Relaxed surfaces of TiHf2Mo3C6 (P63/mcm)

Miller indices refer to the conventional cell with roughly a = 5.3 Å, c = 10.5 Å. A slab's termination, or an adsorbate's site, needn't be the most stable one. Unless it was free, the lattice is the bulk crystal's, which may come from another functional.

A (11-20) slab (48 C, 16 Hf, 24 Mo and 8 Ti atoms), relaxed in r2SCAN:
96
Lattice="9.2688 0 0 0 10.4838 0 0 0 26.6055" pbc="T T F"
Mo 0 7.863 7.77
Mo 3.053 7.863 7.764
Mo 6.216 7.863 7.764
C 1.5 6.555 8.425
C 4.634 6.563 8.353
C 7.768 6.555 8.425
C 1.5 9.171 8.425
C 4.634 9.162 8.353
C 7.768 9.171 8.425
Hf 3.07 0.001 9.296
Hf 6.199 0.001 9.296
Hf 3.07 5.241 9.296
Hf 6.199 5.241 9.296
Ti 0 5.295 9.389
Ti 0 10.43 9.389
C 1.499 1.329 10.115
C 7.77 1.329 10.115
C 1.499 3.913 10.115
C 7.77 3.913 10.115
C 4.634 1.339 10.177
C 4.634 3.902 10.177
Mo 1.573 7.863 10.227
Mo 4.634 7.863 10.225
Mo 7.695 7.863 10.227
Mo 0 2.621 10.992
Mo 3.078 2.621 11.004
Mo 6.191 2.621 11.004
C 0 6.591 11.051
C 3.135 6.553 11.073
C 6.134 6.553 11.073
C 0 9.134 11.051
C 3.135 9.173 11.073
C 6.134 9.173 11.073
Hf 1.546 0.017 11.982
Hf 7.723 0.017 11.982
Ti 4.634 0.054 11.953
Hf 1.546 5.225 11.982
Ti 4.634 5.188 11.953
Hf 7.723 5.225 11.982
C 3.121 1.346 12.819
C 6.148 1.346 12.819
C 3.121 3.896 12.819
C 6.148 3.896 12.819
C 0 1.351 12.88
C 0 3.891 12.88
Mo 0 7.863 12.883
Mo 3.085 7.863 12.869
Mo 6.184 7.863 12.869
Mo 1.55 2.621 13.737
Mo 4.634 2.621 13.723
Mo 7.719 2.621 13.737
C 4.634 6.593 13.725
C 4.634 9.133 13.725
C 1.513 6.588 13.787
C 7.756 6.588 13.787
C 1.513 9.137 13.787
C 7.756 9.137 13.787
Hf 3.088 5.258 14.623
Hf 6.181 5.258 14.623
Hf 3.088 10.467 14.623
Hf 6.181 10.467 14.623
Ti 0 5.295 14.652
Ti 0 10.43 14.652
C 1.5 1.311 15.533
C 7.769 1.311 15.533
C 1.5 3.931 15.533
C 7.769 3.931 15.533
C 4.634 1.349 15.554
C 4.634 3.893 15.554
Mo 1.556 7.863 15.602
Mo 4.634 7.863 15.614
Mo 7.713 7.863 15.602
Mo 0 2.621 16.38
Mo 3.061 2.621 16.378
Mo 6.208 2.621 16.378
C 0 6.581 16.428
C 0 9.144 16.428
C 3.135 6.571 16.49
C 6.133 6.571 16.49
C 3.135 9.155 16.49
C 6.133 9.155 16.49
Ti 4.634 0.053 17.217
Ti 4.634 5.188 17.217
Hf 1.564 -0.001 17.31
Hf 7.704 -0.001 17.31
Hf 1.564 5.242 17.31
Hf 7.704 5.242 17.31
C 3.134 1.313 18.181
C 6.135 1.313 18.181
C 3.134 3.929 18.181
C 6.135 3.929 18.181
C 0 1.321 18.252
C 0 3.921 18.252
Mo 1.581 2.621 18.842
Mo 4.634 2.621 18.836
Mo 7.687 2.621 18.842

A (11-22) slab (60 C, 20 Hf, 30 Mo and 10 Ti atoms), relaxed in r2SCAN:
120
Lattice="9.2688 0 0 0 11.7706 0 0 0 27.4118" pbc="T T F"
C 0 6.922 7.625
C 3.17 6.954 7.685
C 6.099 6.954 7.685
C 4.634 3.814 8.604
C 1.498 3.785 8.68
C 7.771 3.785 8.68
Mo 0 5.399 8.697
Mo 3.079 5.379 8.696
Mo 6.19 5.379 8.696
Ti 4.634 7.889 8.844
Hf 1.564 8.037 8.779
Hf 7.705 8.037 8.779
Hf 3.073 2.288 8.923
Hf 6.196 2.288 8.923
Ti 0 2.362 9.03
C 1.533 0.528 9.103
C 4.634 0.524 9.108
C 7.736 0.528 9.103
Mo 0 10.985 9.496
Mo 3.092 10.989 9.496
Mo 6.177 10.989 9.496
C 1.506 6.143 9.985
C 4.634 6.106 9.966
C 7.763 6.143 9.985
C 3.115 8.925 10.203
C 6.154 8.925 10.203
C 0 8.896 10.25
Mo 1.554 4.134 10.985
Mo 4.634 4.131 10.977
Mo 7.715 4.134 10.985
C 0 2.642 11.117
C 3.123 2.609 11.116
C 6.146 2.609 11.116
Ti 4.634 1.082 11.348
Hf 3.079 6.942 11.325
Hf 6.189 6.942 11.325
Ti 0 6.964 11.288
Hf 1.549 1.056 11.358
Hf 7.72 1.056 11.358
C 0 11.185 11.543
C 3.126 11.213 11.493
C 6.143 11.213 11.493
Mo 1.544 9.624 11.685
Mo 4.634 9.617 11.691
Mo 7.724 9.624 11.685
C 0 4.909 12.292
C 3.127 4.889 12.342
C 6.142 4.889 12.342
C 1.508 7.717 12.703
C 7.761 7.717 12.703
C 4.634 7.69 12.758
Mo 0 2.94 13.322
Mo 3.087 2.94 13.317
Mo 6.182 2.94 13.317
C 4.634 1.426 13.496
C 1.513 1.394 13.555
C 7.756 1.394 13.555
Hf 1.538 5.688 13.706
Ti 4.634 5.688 13.706
Hf 7.73 5.688 13.706
Ti 0 11.574 13.706
Hf 3.092 11.574 13.706
Hf 6.177 11.574 13.706
C 1.513 9.983 13.856
C 4.634 9.951 13.916
C 7.756 9.983 13.856
Mo 0 8.437 14.09
Mo 3.087 8.436 14.095
Mo 6.182 8.436 14.095
C 1.508 3.659 14.709
C 4.634 3.686 14.654
C 7.761 3.659 14.709
C 0 6.467 15.12
C 3.127 6.488 15.07
C 6.142 6.488 15.07
Mo 1.544 1.753 15.727
Mo 4.634 1.76 15.721
Mo 7.724 1.753 15.727
C 0 0.192 15.869
C 3.126 0.163 15.919
C 6.143 0.163 15.919
Ti 0 4.413 16.123
Hf 3.079 4.435 16.087
Hf 6.189 4.435 16.087
Hf 1.549 10.321 16.054
Ti 4.634 10.295 16.064
Hf 7.72 10.321 16.054
C 0 8.735 16.295
C 3.123 8.767 16.296
C 6.146 8.767 16.296
Mo 1.554 7.243 16.427
Mo 4.634 7.245 16.435
Mo 7.715 7.243 16.427
C 0 2.48 17.162
C 3.115 2.451 17.209
C 6.154 2.451 17.209
C 1.506 5.234 17.426
C 7.763 5.234 17.426
C 4.634 5.27 17.446
Mo 0 0.391 17.916
Mo 3.092 0.388 17.916
Mo 6.177 0.388 17.916
C 1.533 10.848 18.309
C 7.736 10.848 18.309
C 4.634 10.852 18.303
Ti 0 9.015 18.382
Hf 3.073 9.089 18.489
Hf 6.196 9.089 18.489
Hf 1.564 3.339 18.632
Hf 7.705 3.339 18.632
Ti 4.634 3.487 18.568
Mo 0 5.978 18.715
Mo 3.079 5.997 18.715
Mo 6.19 5.997 18.715
C 1.498 7.591 18.732
C 7.771 7.591 18.732
C 4.634 7.563 18.807
C 3.17 4.423 19.726
C 6.099 4.423 19.726
C 0 4.455 19.787

A (11-21) slab (48 C, 16 Hf, 24 Mo and 8 Ti atoms), relaxed in r2SCAN with the first 43 atoms held:
96
Lattice="9.2688 0 0 4.6344 10.8198 0 0 0 26.3935" pbc="T T F"
Mo 3.085 0.776 11.108
Mo 6.184 0.776 11.108
Mo 9.269 0.774 11.116
Hf 6.179 8.835 11.327
Ti 9.269 8.835 11.327
Hf 12.358 8.835 11.327
Mo 4.634 6.076 11.537
Mo 7.719 6.074 11.545
Mo 10.818 6.074 11.545
C 3.123 4.611 12.11
C 6.145 4.611 12.11
C 9.269 4.625 12.053
C 7.758 9.92 12.504
C 10.78 9.92 12.504
Hf 1.545 3.094 12.623
Ti 4.634 3.094 12.623
Hf 7.724 3.094 12.623
C 4.634 9.906 12.561
C 3.123 7.088 12.742
C 6.145 7.088 12.742
C 9.269 7.102 12.685
C 3.123 1.577 13.136
C 6.145 1.577 13.136
C 9.269 1.563 13.193
Mo 1.55 0.114 13.7
Mo 4.634 0.112 13.708
Mo 7.719 0.114 13.7
Ti 4.634 8.173 13.919
Hf 7.724 8.173 13.919
Hf 10.814 8.173 13.919
Mo 3.085 5.412 14.138
Mo 6.184 5.412 14.138
Mo 9.269 5.414 14.13
C 4.634 3.964 14.646
C 7.758 3.949 14.702
C 10.78 3.949 14.702
C 6.145 9.259 15.097
C 12.392 9.259 15.097
Hf 3.09 2.432 15.215
Hf 6.179 2.432 15.215
Ti 9.269 2.432 15.215
C 9.269 9.244 15.153
C 4.634 6.44 15.278
C 9.269 8.092 7.724
C 6.085 8.136 7.767
C 12.453 8.136 7.767
Hf 7.702 9.393 8.694
Hf 10.835 9.393 8.694
Ti 4.634 9.345 8.818
Mo 3.098 6.791 9.069
Mo 6.171 6.791 9.069
Mo 9.269 6.795 9.073
C 4.634 5.24 9.325
C 7.767 5.231 9.415
C 10.771 5.231 9.415
C 6.151 10.55 9.862
C 9.269 10.521 9.919
C 12.386 10.55 9.862
Hf 3.069 3.788 10.018
Hf 6.199 3.788 10.018
Ti 9.269 3.848 10.082
C 4.634 7.764 10.171
C 7.761 7.789 10.183
C 10.777 7.789 10.183
C 1.513 2.239 10.537
C 7.756 2.239 10.537
C 4.634 2.232 10.614
C 7.767 6.446 15.395
C 10.771 6.446 15.395
C 4.634 0.91 15.791
C 1.5 0.954 15.774
C 7.768 0.954 15.774
Mo 4.634 10.308 16.273
Mo 7.701 10.309 16.278
Mo 10.836 10.309 16.278
Ti 9.269 7.643 16.542
Mo 4.634 4.649 16.574
Mo 7.724 4.648 16.584
Mo 10.813 4.648 16.584
Hf 6.189 7.53 16.573
Hf 12.349 7.53 16.573
C 3.112 3.413 17.279
C 6.157 3.413 17.279
C 9.269 3.427 17.26
Ti 4.634 1.776 17.701
C 7.763 8.616 17.711
C 10.775 8.616 17.711
Hf 1.559 1.825 17.803
Hf 7.71 1.825 17.803
C 4.634 8.619 17.758
C 3.134 0.36 18.344
C 6.135 0.36 18.344
C 9.269 0.337 18.412
Mo 6.206 9.744 18.657
Mo 9.269 9.748 18.657
Mo 12.332 9.744 18.657

A (10-12) slab (36 C, 12 Hf, 18 Mo and 6 Ti atoms), relaxed in r2SCAN:
72
Lattice="5.3513 0 0 0 13.9936 0 0 0 25.4161" pbc="T T F"
Ti 0.217 3.934 7.673
C 1.591 8.62 7.741
C 0.916 1.99 7.783
Mo 1.646 0.051 8.323
C 1.8 4.94 8.284
Mo 0.859 7.006 8.298
C 0.855 12.127 8.378
Hf 0.084 10.054 8.6
Hf 2.682 2.906 8.727
C 3.456 0.719 8.932
C 4.518 7.775 8.967
Mo 3.585 5.875 9.299
Mo 4.45 12.895 9.383
C 4.504 3.942 9.466
C 3.601 10.968 9.481
Hf 2.711 8.941 9.674
Hf 5.295 1.867 9.809
C 1.739 6.887 10.097
C 0.909 13.882 10.174
Mo 0.896 4.856 10.397
Mo 1.811 11.873 10.382
C 1.81 2.87 10.714
C 0.884 9.903 10.652
Ti 2.64 0.855 11.036
Ti 0.015 7.943 10.993
C 4.463 5.849 11.202
C 3.55 12.842 11.266
Mo 3.589 3.838 11.537
Mo 4.462 10.834 11.557
C 3.599 8.888 11.814
C 4.428 1.866 11.876
Hf 2.682 6.873 12.095
Hf 5.34 13.816 12.167
C 1.813 4.784 12.4
C 0.883 11.758 12.433
Mo 0.902 2.821 12.708
Mo 1.803 9.818 12.708
C 1.813 0.858 13.016
C 0.883 7.878 12.983
Hf 5.34 5.819 13.249
Hf 2.682 12.763 13.321
C 4.428 3.776 13.54
C 3.599 10.748 13.602
Mo 3.589 1.804 13.88
Mo 4.462 8.802 13.859
C 3.55 6.794 14.15
C 4.463 13.787 14.214
Ti 2.64 4.787 14.38
Ti 0.015 11.693 14.423
C 1.81 2.772 14.702
C 0.884 9.733 14.764
Mo 0.896 0.786 15.019
Mo 1.811 7.763 15.035
C 0.909 5.754 15.242
C 1.739 12.749 15.319
Hf 5.295 3.775 15.607
Hf 2.711 10.695 15.742
C 3.601 8.668 15.935
C 4.504 1.7 15.95
Mo 4.45 6.741 16.033
Mo 3.585 13.761 16.117
C 4.518 11.861 16.449
C 3.456 4.923 16.484
Hf 2.682 2.736 16.689
Hf 0.084 9.582 16.816
C 0.855 7.509 17.038
C 1.8 0.703 17.132
Mo 1.646 5.591 17.093
Mo 0.859 12.629 17.118
C 0.916 3.652 17.633
Ti 0.217 1.708 17.743
C 1.591 11.016 17.675
